Relaxed point defects in Mg2ZnSeS2 (Cmc21)

Each is one defect in a periodic cell, named by the atoms that it adds and removes. Nearby atoms may have rearranged, and its site needn't be the most stable one. Unless it was free, the lattice is the bulk crystal's, which may come from another functional.

One S vacancy (Mg16S15Se8Zn8, charge +2), relaxed in r2SCAN:
47
Lattice="0 6.9721 -6.5313 0 6.9721 6.5313 11.9911 0 0" pbc="T T T"
Se 11.956 4.616 -4.202
Se 5.943 8.021 -4.227
S 4.06 4.691 -4.068
S 7.955 4.668 -4.092
S 10.025 8.107 -4.099
Zn 6.038 5.737 -3.323
Mg 8.008 9.27 -3.335
Mg 9.91 5.82 -3.222
Zn 11.499 9.498 -3.147
Mg 2.031 5.299 -3.012
Mg 4.463 9.587 -3
Mg 2.041 1.158 -1.067
S 4.089 2.351 -0.889
Se 11.919 2.445 -0.906
Se 5.995 5.883 -0.901
S 7.941 9.293 -0.882
Se 5.991 12.839 -0.921
S 7.958 2.311 -0.802
S 10.012 5.81 -0.794
Se 0.014 9.346 -0.843
S 1.953 12.731 -0.83
S 10.021 12.757 -0.827
S 1.952 5.809 -0.687
S 4.031 9.285 -0.684
Zn 6.009 1.212 -0.17
Zn 11.933 4.739 -0.085
Zn 6.049 8.178 -0.094
Zn 11.964 11.716 -0.134
Mg 9.924 1.111 -0.029
Mg 3.994 4.608 0.014
Mg 8.027 4.616 0.005
Mg 9.887 8.11 -0.001
Mg 3.958 11.647 0.032
Mg 8.031 11.582 -0.013
Mg 2.055 8.11 0.132
Se 6.102 8.045 2.335
Se 11.962 4.596 2.363
S 4.075 4.687 2.449
S 10.026 8.161 2.434
S 7.962 4.622 2.451
S 1.986 8.152 2.658
Zn 6.058 5.769 3.165
Mg 4.135 9.34 3.184
Zn 11.895 9.281 3.156
Mg 2.054 5.727 3.26
Mg 9.893 5.875 3.262
Mg 8.074 9.358 3.291

One S vacancy (Mg16S15Se8Zn8, charge -2), relaxed in r2SCAN:
47
Lattice="0 6.9721 -6.5313 0 6.9721 6.5313 11.9911 0 0" pbc="T T T"
Se 0.023 4.566 -4.134
S 4.023 4.596 -4.065
S 7.932 4.662 -4.096
Se 5.873 8.103 -4.131
S 10.008 8.143 -4.07
Mg 2.069 6.174 -3.597
Zn 5.952 5.751 -3.41
Mg 9.943 5.881 -3.33
Mg 8.041 9.259 -3.293
Mg 3.675 9.366 -3.303
Zn 1.146 9.684 -3.119
S 1.956 5.866 -1.007
S 9.981 5.765 -0.857
Se 6.005 5.853 -0.929
Se 11.907 9.332 -0.867
S 1.934 12.695 -0.889
Se 5.965 12.838 -0.898
Se 0.078 2.337 -0.847
S 3.942 2.26 -0.768
S 7.929 2.277 -0.782
S 4.048 9.255 -0.804
S 7.924 9.261 -0.81
S 10.03 12.761 -0.797
Zn 0.028 4.736 -0.213
Zn 5.923 1.231 -0.063
Mg 3.891 4.631 -0.118
Zn 5.965 8.182 -0.088
Zn 0.014 11.62 -0.061
Mg 8.029 4.589 0.02
Mg 1.998 8.124 -0.035
Mg 9.91 8.067 0.012
Mg 3.899 11.563 0.009
Mg 8.031 11.582 -0.02
Mg 9.975 1.134 0.073
Mg 2.044 0.94 0.407
Se 11.899 4.674 2.227
S 4.108 4.707 2.325
S 1.952 8.076 2.432
Se 5.994 8.085 2.388
S 7.952 4.651 2.477
S 9.992 8.171 2.485
Mg 2.028 5.696 3.194
Zn 6.001 5.755 3.154
Zn 0.033 9.201 3.216
Mg 9.945 5.852 3.281
Mg 3.885 9.274 3.307
Mg 8.022 9.347 3.298

One S vacancy (Mg16S15Se8Zn8, charge -1, atomic moments summing to 0.3 μB), relaxed in r2SCAN:
47
Lattice="0 6.9721 -6.5313 0 6.9721 6.5313 11.9911 0 0" pbc="T T T"
Se 11.981 4.581 -4.177
S 7.928 4.673 -4.082
Se 5.872 8.116 -4.126
S 10.112 8.168 -4.059
S 4.004 4.666 -4.05
Mg 2.002 6.081 -3.498
Zn 5.961 5.771 -3.371
Zn 0.902 9.225 -3.396
Mg 9.939 5.884 -3.306
Mg 8.073 9.276 -3.295
Mg 3.693 9.378 -3.265
S 1.944 5.862 -0.965
Se 0.041 2.355 -0.873
Se 5.991 5.854 -0.896
Se 11.984 9.339 -0.949
S 1.942 12.728 -0.854
Se 5.977 12.845 -0.891
S 7.933 2.281 -0.788
S 10.015 5.771 -0.832
S 4.035 9.282 -0.802
S 7.943 9.258 -0.814
S 10.03 12.76 -0.821
S 3.939 2.275 -0.732
Zn 5.941 1.232 -0.062
Mg 3.886 4.642 -0.057
Zn 0.028 4.728 -0.148
Zn 5.976 8.187 -0.094
Zn 11.989 11.629 -0.114
Mg 8.038 4.597 0.01
Mg 2.017 8.128 -0.008
Mg 9.963 8.092 -0.024
Mg 3.922 11.588 0.022
Mg 8.037 11.58 -0.015
Mg 9.961 1.124 0.059
Mg 1.988 1.003 0.278
Se 0.024 4.571 2.302
S 4.042 4.706 2.402
Se 5.972 8.099 2.384
S 1.953 8.153 2.444
S 7.949 4.656 2.467
S 10.025 8.141 2.453
Mg 2.027 5.836 3.23
Zn 5.992 5.761 3.167
Mg 9.983 5.805 3.249
Zn 0.004 9.23 3.191
Mg 3.899 9.331 3.331
Mg 8.04 9.327 3.28

One Se vacancy (Mg16S16Se7Zn8, charge +2), loosely relaxed in r2SCAN:
47
Lattice="0 6.9721 -6.5313 0 6.9721 6.5313 11.9911 0 0" pbc="T T T"
Se 5.997 8.072 -4.181
Se 0.003 4.563 -4.12
S 4.048 4.671 -4.06
S 7.95 4.669 -4.061
S 1.979 8.134 -4.103
S 10.017 8.134 -4.103
Zn 0.002 9.217 -4.058
Zn 6 5.768 -3.367
Mg 2.075 5.83 -3.255
Mg 9.921 5.83 -3.254
Mg 3.974 9.36 -3.322
Mg 8.021 9.359 -3.322
Se 5.996 5.91 -0.916
S 4.028 9.322 -0.861
S 7.968 9.322 -0.86
Se 5.998 12.839 -0.941
S 4.077 2.292 -0.828
S 7.919 2.293 -0.828
Se 0.001 2.371 -0.847
S 1.962 5.769 -0.809
S 10.033 5.768 -0.807
S 1.979 12.738 -0.793
S 10.016 12.738 -0.793
Zn 5.998 8.242 -0.159
Zn 5.998 1.184 -0.094
Zn 0.002 4.721 -0.074
Mg 2.122 1.133 -0.043
Mg 9.874 1.132 -0.043
Mg 3.992 4.574 -0.03
Mg 8.001 4.574 -0.03
Mg 4 11.598 0.044
Mg 7.996 11.598 0.043
Zn 0.002 12.205 0.138
Mg 2.542 7.829 0.216
Mg 9.453 7.83 0.216
Se 5.998 8.079 2.299
Se 0.001 4.606 2.394
S 4.04 4.692 2.419
S 7.956 4.691 2.418
S 1.966 8.146 2.509
S 10.03 8.147 2.509
Zn 5.999 5.767 3.134
Zn 0.004 9.202 3.208
Mg 2.077 5.815 3.289
Mg 9.919 5.816 3.289
Mg 3.997 9.345 3.278
Mg 8 9.344 3.277

One Se vacancy (Mg16S16Se7Zn8, charge -2), relaxed in r2SCAN:
47
Lattice="0 6.9721 -6.5313 0 6.9721 6.5313 11.9911 0 0" pbc="T T T"
Se 5.942 8.096 -4.194
S 9.888 8.069 -4.191
S 7.924 4.647 -4.126
S 3.985 4.685 -4.07
Se 11.976 4.655 -4.119
S 1.881 8.186 -3.954
Zn 5.972 5.747 -3.414
Mg 9.912 5.837 -3.254
Mg 8.035 9.321 -3.308
Mg 3.892 9.353 -3.269
Mg 1.991 5.885 -3.177
Zn 11.757 8.726 -2.573
S 7.965 2.27 -0.899
Se 11.972 2.41 -0.898
Se 5.998 5.88 -0.934
S 10.149 12.658 -0.892
Se 6.017 12.852 -0.898
S 4.004 2.396 -0.794
S 9.986 5.751 -0.787
S 4.075 9.295 -0.83
S 8.026 9.276 -0.846
S 2.059 12.93 -0.845
S 1.888 5.965 -0.717
Mg 10.236 8.183 -0.325
Mg 9.967 0.995 -0.078
Zn 5.975 1.256 -0.139
Zn 6.036 8.218 -0.132
Mg 1.761 8.522 -0.126
Zn 0.654 10.987 -0.07
Mg 8.141 11.62 -0.076
Mg 8.024 4.571 -0.012
Mg 3.886 4.74 0
Zn 11.972 4.725 0.021
Mg 3.902 11.61 -0.026
Mg 2.004 1.199 0.113
Se 5.986 8.093 2.347
S 10.12 8.177 2.268
S 7.942 4.682 2.438
S 1.938 8.186 2.395
Se 0.016 4.444 2.454
S 4.016 4.702 2.45
Zn 5.983 5.764 3.166
Mg 10.036 5.844 3.204
Mg 1.965 5.882 3.244
Zn 0.027 9.319 3.17
Mg 8.111 9.295 3.157
Mg 3.9 9.333 3.261

One Se vacancy (Mg16S16Se7Zn8, charge -1, atomic moments summing to 0.5 μB), relaxed in r2SCAN:
47
Lattice="0 6.9721 -6.5313 0 6.9721 6.5313 11.9911 0 0" pbc="T T T"
Se 0.003 4.589 -4.163
Se 5.962 8.091 -4.194
S 4.003 4.685 -4.069
S 7.945 4.659 -4.104
S 9.979 8.104 -4.089
S 1.89 8.175 -3.961
Zn 5.985 5.753 -3.394
Mg 9.952 5.82 -3.262
Mg 3.912 9.346 -3.273
Mg 8.035 9.326 -3.306
Mg 1.998 5.861 -3.202
Zn 11.859 9.076 -2.757
S 8.001 2.276 -0.86
Se 11.986 2.373 -0.896
Se 6 5.874 -0.923
Se 6.033 12.858 -0.908
S 3.992 2.344 -0.8
S 10.054 5.811 -0.796
S 4.017 9.302 -0.817
S 8.003 9.276 -0.843
S 10.17 12.634 -0.841
S 1.986 12.792 -0.825
S 1.881 5.939 -0.736
Mg 10.208 8.245 -0.281
Zn 0.237 11.171 -0.181
Zn 5.992 1.26 -0.139
Zn 6.005 8.206 -0.117
Mg 1.755 8.447 -0.136
Mg 9.988 1.013 -0.002
Mg 8.065 4.612 -0.022
Mg 3.891 4.701 -0.012
Zn 11.988 4.685 -0.015
Mg 3.952 11.621 -0.015
Mg 8.115 11.599 -0.046
Mg 2.007 1.122 0.098
S 10.101 8.153 2.291
S 4.033 4.693 2.443
S 7.961 4.685 2.435
Se 5.989 8.098 2.354
S 1.926 8.169 2.374
Se 0.014 4.437 2.464
Zn 5.999 5.766 3.155
Mg 10.015 5.841 3.228
Mg 2.003 5.861 3.245
Zn 0.008 9.261 3.174
Mg 8.106 9.301 3.19
Mg 3.901 9.328 3.251

One Mg vacancy (Mg15S16Se8Zn8, charge -2), relaxed in r2SCAN:
47
Lattice="0 6.9721 -6.5313 0 6.9721 6.5313 11.9911 0 0" pbc="T T T"
Se 11.981 4.577 -4.185
Se 5.998 8.077 -4.165
S 4.026 4.659 -4.086
S 7.95 4.662 -4.066
S 10.032 8.16 -4.079
S 1.959 8.157 -4.042
Zn 5.963 5.754 -3.36
Zn 0.072 9.216 -3.375
Mg 9.965 5.848 -3.282
Mg 2.03 5.898 -3.299
Mg 3.89 9.317 -3.297
Mg 8.042 9.319 -3.275
Se 0.135 2.328 -0.884
Se 5.979 5.869 -0.891
Se 11.947 9.349 -0.895
Se 6.003 12.838 -0.903
S 4.085 2.303 -0.828
S 8.012 2.288 -0.792
S 1.949 5.779 -0.827
S 10.013 5.79 -0.822
S 4.045 9.298 -0.818
S 7.948 9.275 -0.807
S 1.946 12.755 -0.841
S 10.024 12.76 -0.807
Zn 11.982 4.6 -0.165
Zn 5.967 1.263 -0.135
Mg 2.033 8.098 -0.055
Zn 5.967 8.193 -0.096
Zn 0.074 11.703 -0.141
Mg 10.079 1.161 -0.027
Mg 3.912 4.534 -0.026
Mg 8.033 4.603 -0.012
Mg 9.942 8.089 0.017
Mg 3.878 11.64 -0.026
Mg 8.04 11.598 0.002
Se 11.974 4.589 2.333
S 4.027 4.68 2.44
Se 5.989 8.086 2.365
S 1.955 8.151 2.397
S 7.947 4.672 2.454
S 10.026 8.152 2.467
Zn 5.964 5.757 3.17
Mg 9.963 5.836 3.273
Mg 2.022 5.855 3.306
Zn 0.021 9.252 3.256
Mg 3.912 9.324 3.328
Mg 8.04 9.321 3.292

One Mg vacancy (Mg15S16Se8Zn8, charge -1, atomic moments summing to 0.6 μB), loosely relaxed in r2SCAN:
47
Lattice="0 6.9721 -6.5313 0 6.9721 6.5313 11.9911 0 0" pbc="T T T"
Se -0.001 4.578 -4.174
Se 5.998 8.077 -4.176
S 4.022 4.671 -4.088
S 7.941 4.662 -4.061
S 10.035 8.147 -4.053
S 1.956 8.168 -4.07
Zn 5.962 5.758 -3.358
Zn 0.065 9.203 -3.375
Mg 9.951 5.83 -3.274
Mg 2.042 5.908 -3.302
Mg 3.898 9.321 -3.295
Mg 8.035 9.321 -3.264
Se 0.033 2.356 -0.945
Se 6.003 5.879 -0.893
Se 11.966 9.343 -0.895
Se 5.998 12.847 -0.899
S 4.077 2.334 -0.833
S 8.015 2.279 -0.793
S 10.052 5.75 -0.813
S 1.977 5.784 -0.828
S 4.046 9.33 -0.818
S 7.96 9.256 -0.801
S 10.012 12.729 -0.808
S 1.89 12.8 -0.837
Zn 5.956 1.252 -0.127
Zn 0.053 4.67 -0.11
Mg 2.061 8.11 -0.063
Zn 5.968 8.204 -0.099
Zn 0.042 11.69 -0.134
Mg 10.009 1.077 0.032
Mg 3.95 4.572 -0.005
Mg 8.038 4.599 -0.001
Mg 9.954 8.074 0.013
Mg 8.019 11.573 0.011
Mg 3.87 11.677 -0.02
Se 11.983 4.573 2.345
S 1.977 8.149 2.396
Se 5.993 8.081 2.363
S 4.023 4.683 2.453
S 7.938 4.668 2.456
S 10.037 8.139 2.473
Zn 0.045 9.227 3.139
Zn 5.966 5.759 3.174
Mg 9.948 5.818 3.27
Mg 2.024 5.854 3.293
Mg 3.936 9.337 3.303
Mg 8.036 9.32 3.282

One Zn vacancy (Mg16S16Se8Zn7, charge -2), relaxed in r2SCAN:
47
Lattice="0 6.9721 -6.5313 0 6.9721 6.5313 11.9911 0 0" pbc="T T T"
Se 11.988 4.592 -4.16
S 4.044 4.644 -4.079
S 7.943 4.643 -4.081
S 2.02 8.108 -4.103
Se 5.995 8.095 -4.143
S 9.971 8.107 -4.104
Zn 5.993 5.761 -3.376
Mg 2.044 5.894 -3.291
Mg 9.942 5.894 -3.292
Mg 3.879 9.295 -3.283
Mg 8.111 9.294 -3.283
Se -0.001 9.36 -0.977
Se -0.001 2.392 -0.924
Se 5.993 5.859 -0.896
Se 5.993 12.844 -0.889
S 4.036 2.306 -0.815
S 7.952 2.306 -0.814
S 1.97 5.8 -0.821
S 10.015 5.8 -0.821
S 4.037 9.277 -0.803
S 7.953 9.277 -0.803
S 1.947 12.767 -0.832
S 10.041 12.766 -0.832
Zn 5.994 1.233 -0.07
Zn 5.996 8.199 -0.106
Zn 11.99 11.574 -0.102
Mg 3.923 4.618 0.012
Mg 8.063 4.617 0.012
Zn 11.986 4.734 -0.029
Mg 1.961 8.14 -0.032
Mg 10.03 8.141 -0.034
Mg 3.916 11.594 -0.01
Mg 8.071 11.594 -0.013
Mg 2.023 1.118 0.061
Mg 9.967 1.117 0.06
Se 11.987 4.541 2.347
Se 5.995 8.069 2.368
S 1.964 8.153 2.445
S 10.025 8.152 2.444
S 4.033 4.672 2.465
S 7.954 4.671 2.465
Zn 5.992 5.739 3.168
Mg 1.952 5.813 3.225
Mg 10.034 5.814 3.226
Zn 11.989 9.251 3.164
Mg 3.935 9.315 3.266
Mg 8.055 9.314 3.267

One Zn vacancy (Mg16S16Se8Zn7, charge -1, atomic moments summing to 0.6 μB), relaxed in r2SCAN:
47
Lattice="0 6.9721 -6.5313 0 6.9721 6.5313 11.9911 0 0" pbc="T T T"
Se 0.001 4.575 -4.173
Se 5.992 8.079 -4.168
S 4.043 4.631 -4.069
S 7.949 4.644 -4.076
S 9.996 8.137 -4.067
S 1.992 8.118 -4.029
Zn 5.994 5.755 -3.383
Mg 2.059 5.872 -3.281
Mg 9.937 5.894 -3.3
Mg 3.91 9.288 -3.279
Mg 8.082 9.296 -3.296
Se 0.021 9.446 -0.972
Se 11.987 2.345 -0.914
Se 5.992 5.862 -0.911
Se 5.994 12.843 -0.904
S 4.022 2.297 -0.813
S 7.952 2.301 -0.826
S 1.941 5.764 -0.8
S 10.038 5.776 -0.817
S 4.058 9.288 -0.808
S 7.941 9.29 -0.821
S 1.969 12.789 -0.813
S 10.024 12.783 -0.825
Zn 5.99 1.226 -0.092
Zn 11.977 4.646 -0.057
Mg 2.035 8.112 -0.076
Mg 9.97 8.121 -0.096
Zn 6.002 8.186 -0.1
Zn 0.003 11.703 -0.1
Mg 3.942 4.608 0.006
Mg 8.046 4.61 -0.002
Mg 3.942 11.597 0.006
Mg 8.05 11.599 0
Mg 2.036 1.128 0.114
Mg 9.935 1.125 0.089
Se 11.977 4.583 2.401
S 1.94 8.14 2.402
Se 5.996 8.068 2.365
S 10.05 8.153 2.387
S 4.036 4.656 2.46
S 7.94 4.665 2.451
Zn 5.987 5.744 3.164
Zn 0 9.238 3.17
Mg 2.027 5.827 3.262
Mg 9.948 5.842 3.25
Mg 3.93 9.299 3.263
Mg 8.061 9.31 3.252

One interstitial S atom (Mg16S17Se8Zn8, charge -2), loosely relaxed in r2SCAN:
49
Lattice="0 6.9721 -6.5313 0 6.9721 6.5313 11.9911 0 0" pbc="T T T"
S 0.001 7.047 -4.95
Se 5.998 8.109 -4.196
S 3.979 4.754 -4.035
S 8.016 4.751 -4.036
S 2.39 8.422 -3.883
S 9.6 8.422 -3.884
Zn -0.001 9.033 -3.56
Mg 1.823 6.012 -3.496
Mg 10.17 6.012 -3.495
Zn 5.999 5.804 -3.359
Mg 4.229 9.551 -3.114
Mg 7.765 9.553 -3.115
Se 0 2.363 -1.014
S 1.951 5.8 -0.969
S 10.046 5.799 -0.968
Se 0.001 9.345 -1.036
Se 5.998 5.91 -0.884
S 1.999 12.721 -0.891
S 9.997 12.719 -0.89
Se 5.997 12.909 -0.883
S 3.948 2.287 -0.803
S 8.045 2.289 -0.802
S 4.096 9.348 -0.685
S 7.899 9.349 -0.688
Zn 0.004 4.693 -0.263
Zn 5.997 1.342 -0.137
Mg 3.909 4.619 -0.073
Mg 8.086 4.621 -0.071
Mg 2.025 8.1 -0.135
Mg 9.969 8.1 -0.135
Zn 5.998 8.21 0.029
Zn 0.003 11.698 -0.039
Mg 3.955 11.661 0.061
Mg 8.04 11.662 0.06
Mg 1.895 1.068 0.235
Mg 10.098 1.067 0.235
Se 0 4.499 2.219
S 2.023 7.99 2.347
S 9.973 7.992 2.347
Se 0.002 11.101 2.35
S 4.136 4.781 2.391
S 7.859 4.782 2.392
Se 5.995 8.258 2.468
Zn 0.003 8.894 3.113
Mg 2.037 5.715 3.208
Mg 9.958 5.718 3.21
Zn 5.996 5.948 3.172
Mg 3.818 9.389 3.277
Mg 8.175 9.386 3.278

One interstitial S atom (Mg16S17Se8Zn8, charge -1, atomic moments summing to 0.7 μB), loosely relaxed in r2SCAN:
49
Lattice="0 6.9721 -6.5313 0 6.9721 6.5313 11.9911 0 0" pbc="T T T"
S 0.002 6.621 -5.088
Se 5.997 8.122 -4.202
S 3.975 4.77 -4.06
S 8.019 4.769 -4.061
S 2.128 8.459 -3.916
S 9.866 8.46 -3.916
Zn 5.998 5.81 -3.39
Mg 1.863 6 -3.415
Mg 10.13 6.001 -3.415
Zn 0.002 9.349 -3.361
Mg 4.115 9.497 -3.184
Mg 7.879 9.499 -3.184
S 2.07 12.703 -0.955
S 9.928 12.702 -0.954
Se 0.001 2.343 -0.91
S 1.95 5.83 -0.92
S 10.045 5.829 -0.919
Se 5.997 5.889 -0.924
Se 0.002 9.425 -0.886
Se 5.997 12.892 -0.916
S 3.958 2.277 -0.797
S 8.037 2.278 -0.796
S 4.092 9.313 -0.747
S 7.902 9.314 -0.747
Zn 5.998 1.299 -0.15
Zn 0.002 4.726 -0.231
Mg 3.923 4.615 -0.087
Mg 8.071 4.616 -0.084
Mg 2.049 8.124 -0.081
Mg 9.945 8.124 -0.082
Zn 0.004 11.774 -0.101
Zn 5.998 8.181 -0.017
Mg 3.988 11.623 0.026
Mg 8.008 11.623 0.026
Mg 1.945 1.003 0.165
Mg 10.051 1.002 0.166
Se 0.001 4.656 2.249
S 4.133 4.744 2.359
S 7.859 4.747 2.362
S 2.023 8.064 2.383
S 9.97 8.065 2.383
Se 5.995 8.232 2.429
Se 0.001 11.131 2.573
Zn 5.994 5.909 3.147
Mg 2.107 5.775 3.172
Mg 9.888 5.776 3.173
Zn 0.001 8.818 3.213
Mg 3.867 9.411 3.287
Mg 8.126 9.41 3.287

One interstitial Se atom (Mg16S16Se9Zn8, charge -2), loosely relaxed in r2SCAN:
49
Lattice="0 6.9721 -6.5313 0 6.9721 6.5313 11.9911 0 0" pbc="T T T"
S 2.031 7.958 -4.155
S 9.958 7.957 -4.157
S 4.144 4.757 -4.105
S 7.852 4.757 -4.103
Se 5.996 8.228 -4.023
Zn 11.989 8.839 -3.393
Mg 2.046 5.687 -3.294
Mg 9.951 5.687 -3.293
Zn 5.998 5.92 -3.315
Mg 3.818 9.362 -3.23
Mg 8.175 9.36 -3.228
Se 0.003 2.351 -1.002
Se 0 9.3 -0.99
S 2.003 5.721 -0.87
S 9.991 5.722 -0.868
S 1.952 12.744 -0.917
S 10.042 12.743 -0.916
Se 5.997 12.865 -0.854
Se 5.996 5.91 -0.843
S 3.969 9.252 -0.779
S 8.024 9.251 -0.776
S 4.102 2.356 -0.638
S 7.892 2.358 -0.638
Zn 0.001 11.62 -0.232
Mg 2.031 1.107 -0.102
Mg 9.964 1.107 -0.106
Zn 5.996 8.276 -0.096
Zn 0 4.684 0.002
Mg 3.919 11.577 -0.03
Mg 8.075 11.577 -0.028
Zn 5.998 1.209 0.075
Mg 3.949 4.67 0.096
Mg 8.044 4.671 0.097
Mg 1.965 8.047 0.244
Mg 10.03 8.048 0.248
Se 0.004 7.022 1.617
Se 0.003 11.454 2.256
Se 0 4.075 2.397
Se 5.997 8.093 2.366
S 3.991 4.727 2.532
S 8.003 4.724 2.533
S 2.429 8.411 2.685
S 9.566 8.409 2.689
Zn 0.006 9.059 3.027
Mg 1.875 5.981 3.11
Mg 10.122 5.978 3.11
Zn 5.999 5.796 3.205
Mg 4.248 9.539 3.469
Mg 7.747 9.54 3.468

One interstitial Se atom (Mg16S16Se9Zn8, charge -1, atomic moments summing to 0.7 μB), loosely relaxed in r2SCAN:
49
Lattice="0 6.9721 -6.5313 0 6.9721 6.5313 11.9911 0 0" pbc="T T T"
Se 0.002 4.608 -4.255
S 4.144 4.746 -4.128
S 7.85 4.751 -4.125
S 2.029 8.018 -4.108
S 9.965 8.019 -4.109
Se 5.996 8.222 -4.077
Mg 2.094 5.729 -3.306
Mg 9.903 5.73 -3.306
Zn 5.994 5.918 -3.335
Zn 0.002 8.785 -3.291
Mg 3.863 9.389 -3.229
Mg 8.13 9.387 -3.228
Se 0.001 2.358 -0.898
S 2.042 5.694 -0.898
S 9.955 5.692 -0.898
Se 5.996 5.911 -0.867
Se 0.001 9.273 -0.886
S 1.951 12.76 -0.881
Se 5.997 12.85 -0.877
S 10.044 12.759 -0.88
S 3.975 9.243 -0.781
S 8.018 9.244 -0.781
S 4.085 2.326 -0.701
S 7.909 2.327 -0.702
Zn 0.003 11.642 -0.204
Zn 5.996 8.259 -0.101
Mg 2.048 1.112 -0.04
Mg 9.946 1.112 -0.04
Zn 5.997 1.201 0.009
Zn 0.004 4.673 -0.026
Mg 3.93 11.571 -0.038
Mg 8.064 11.571 -0.036
Mg 3.981 4.637 0.064
Mg 8.014 4.637 0.062
Mg 2.003 7.986 0.177
Mg 9.99 7.986 0.175
Se -0.001 6.683 1.557
Se 5.998 8.1 2.372
Se 0.002 4.092 2.524
S 8.007 4.748 2.506
S 3.99 4.751 2.508
S 2.198 8.473 2.637
S 9.796 8.477 2.635
Zn 6.001 5.793 3.195
Mg 1.918 5.984 3.18
Mg 10.075 5.986 3.181
Zn 0.002 9.281 3.159
Mg 4.154 9.51 3.401
Mg 7.841 9.513 3.401

One interstitial Mg atom (Mg17S16Se8Zn8, charge +1, atomic moments summing to 0.4 μB), relaxed in r2SCAN:
49
Lattice="0 6.9721 -6.5313 0 6.9721 6.5313 11.9911 0 0" pbc="T T T"
Se 11.974 4.611 -4.166
Se 5.984 8.045 -4.211
S 4.037 4.638 -4.089
S 7.919 4.637 -4.09
S 1.951 8.157 -4.059
S 10.013 8.158 -4.064
Zn 5.971 5.751 -3.371
Mg 2.067 5.834 -3.297
Mg 9.89 5.835 -3.305
Zn 11.973 9.168 -3.313
Mg 3.976 9.307 -3.293
Mg 7.993 9.307 -3.288
Se 11.978 2.359 -0.855
S 1.985 5.771 -0.853
S 9.961 5.764 -0.861
Se 5.974 5.864 -0.924
Se 11.977 9.354 -0.882
Se 5.984 12.838 -0.931
S 4.025 2.292 -0.825
S 7.931 2.288 -0.823
S 4.077 9.312 -0.844
S 7.888 9.303 -0.839
S 1.952 12.762 -0.756
S 10.008 12.761 -0.756
Zn 11.961 4.699 -0.22
Zn 5.973 1.206 -0.133
Mg 2.129 8.125 -0.14
Mg 9.84 8.117 -0.135
Zn 5.972 8.163 -0.102
Zn 11.97 11.674 -0.1
Mg 2.066 1.124 0.03
Mg 9.898 1.127 0.024
Mg 3.955 4.595 -0.022
Mg 7.993 4.591 -0.022
Mg 3.968 11.597 0.008
Mg 7.997 11.59 0.01
Mg 11.984 6.991 1.41
Se 5.983 8.049 2.343
S 4.047 4.636 2.431
S 7.914 4.635 2.431
Se 11.977 4.605 2.373
S 1.936 8.114 2.454
S 10.029 8.109 2.457
Zn 5.976 5.735 3.165
Mg 3.982 9.329 3.271
Mg 7.986 9.33 3.274
Zn 11.962 9.359 3.273
Mg 2.133 5.762 3.37
Mg 9.831 5.756 3.368

S in place of one Mg atom (Mg15S17Se8Zn8, charge +2), loosely relaxed in r2SCAN:
48
Lattice="0 6.9721 -6.5313 0 6.9721 6.5313 11.9911 0 0" pbc="T T T"
Se 5.978 8.056 -4.197
Se 11.951 4.534 -4.107
S 4.037 4.684 -4.1
S 7.932 4.654 -4.09
S 1.841 8.101 -4.139
S 9.993 8.117 -4.04
Zn 6.002 5.755 -3.367
Zn 11.862 9.264 -3.357
Mg 2.04 5.737 -3.26
Mg 3.98 9.339 -3.331
Mg 7.991 9.32 -3.254
Mg 9.889 5.807 -3.225
S 4.15 2.385 -0.863
Se 6.004 5.882 -0.924
Se 0.053 9.345 -0.917
S 4.029 9.317 -0.876
Se 5.986 12.864 -0.946
Se 0.091 2.265 -0.834
S 7.998 2.3 -0.837
S 10.078 5.709 -0.782
S 1.979 5.811 -0.819
S 7.983 9.246 -0.813
S 9.972 12.735 -0.817
S 1.808 12.943 -0.675
Zn 6.049 1.212 -0.104
Zn 6.002 8.206 -0.136
S 1.954 1.028 0.019
Mg 8.021 4.598 0.002
Mg 3.98 4.668 0.022
Zn 0.07 4.805 -0.001
Mg 2.11 8.114 0.003
Mg 9.96 8.055 -0.007
Mg 7.976 11.548 -0.003
Mg 4.038 11.595 0.018
Zn 11.746 11.565 0.006
Mg 9.855 1.041 0.072
Se 6.007 8.056 2.315
Se 0.007 4.594 2.418
S 7.928 4.64 2.442
S 4.002 4.683 2.476
S 10.047 8.127 2.462
S 2.008 8.175 2.451
Zn 5.997 5.752 3.133
Zn 0.023 9.151 3.051
Mg 2.05 5.894 3.211
Mg 4.022 9.348 3.222
Mg 8.031 9.319 3.238
Mg 9.889 5.819 3.254

S in place of one Mg atom (Mg15S17Se8Zn8, charge +4), relaxed in r2SCAN:
48
Lattice="0 6.9721 -6.5313 0 6.9721 6.5313 11.9911 0 0" pbc="T T T"
S 1.799 8.092 -4.351
S 7.925 4.596 -4.166
S 3.948 4.682 -4.242
Se 5.964 7.989 -4.199
Se 11.897 4.487 -4.042
S 9.984 8.075 -4.001
Zn 5.953 5.621 -3.594
Mg 4 9.304 -3.352
Zn 11.77 9.323 -3.358
Mg 1.987 5.693 -3.3
Mg 7.974 9.275 -3.273
Mg 9.836 5.766 -3.214
Se 5.838 5.056 -1.079
S 4.779 3.015 -0.965
S 8.256 2.221 -0.873
S 1.887 5.915 -0.86
S 3.997 9.319 -0.896
Se 0.082 9.358 -0.938
S 10 5.735 -0.778
S 7.971 9.239 -0.838
S 9.977 12.672 -0.835
Se 0.168 2.208 -0.75
S 1.703 12.989 -0.581
Zn 6.304 1.285 -0.088
Mg 7.943 11.594 -0.08
Mg 3.964 11.669 -0.112
Zn 11.99 4.932 0.019
Mg 9.979 8.073 -0.01
Zn 5.977 8.681 0.024
Mg 9.978 0.917 0.13
S 1.933 1.023 0.065
Mg 8.142 4.433 0.076
Mg 2.082 8.172 0.098
Zn 11.672 11.494 0.091
Mg 3.665 4.829 0.281
Se 6.035 8.023 2.297
Se 0.005 4.611 2.404
S 10.112 8.078 2.438
S 7.889 4.6 2.467
S 3.921 4.685 2.635
S 2.081 8.192 2.553
Zn 5.979 5.718 3.131
Zn 0.052 9.116 3.066
Mg 8.122 9.277 3.202
Mg 4.103 9.418 3.184
Mg 9.869 5.795 3.251
Mg 1.965 5.933 3.336
Se 5.932 6.012 5.56
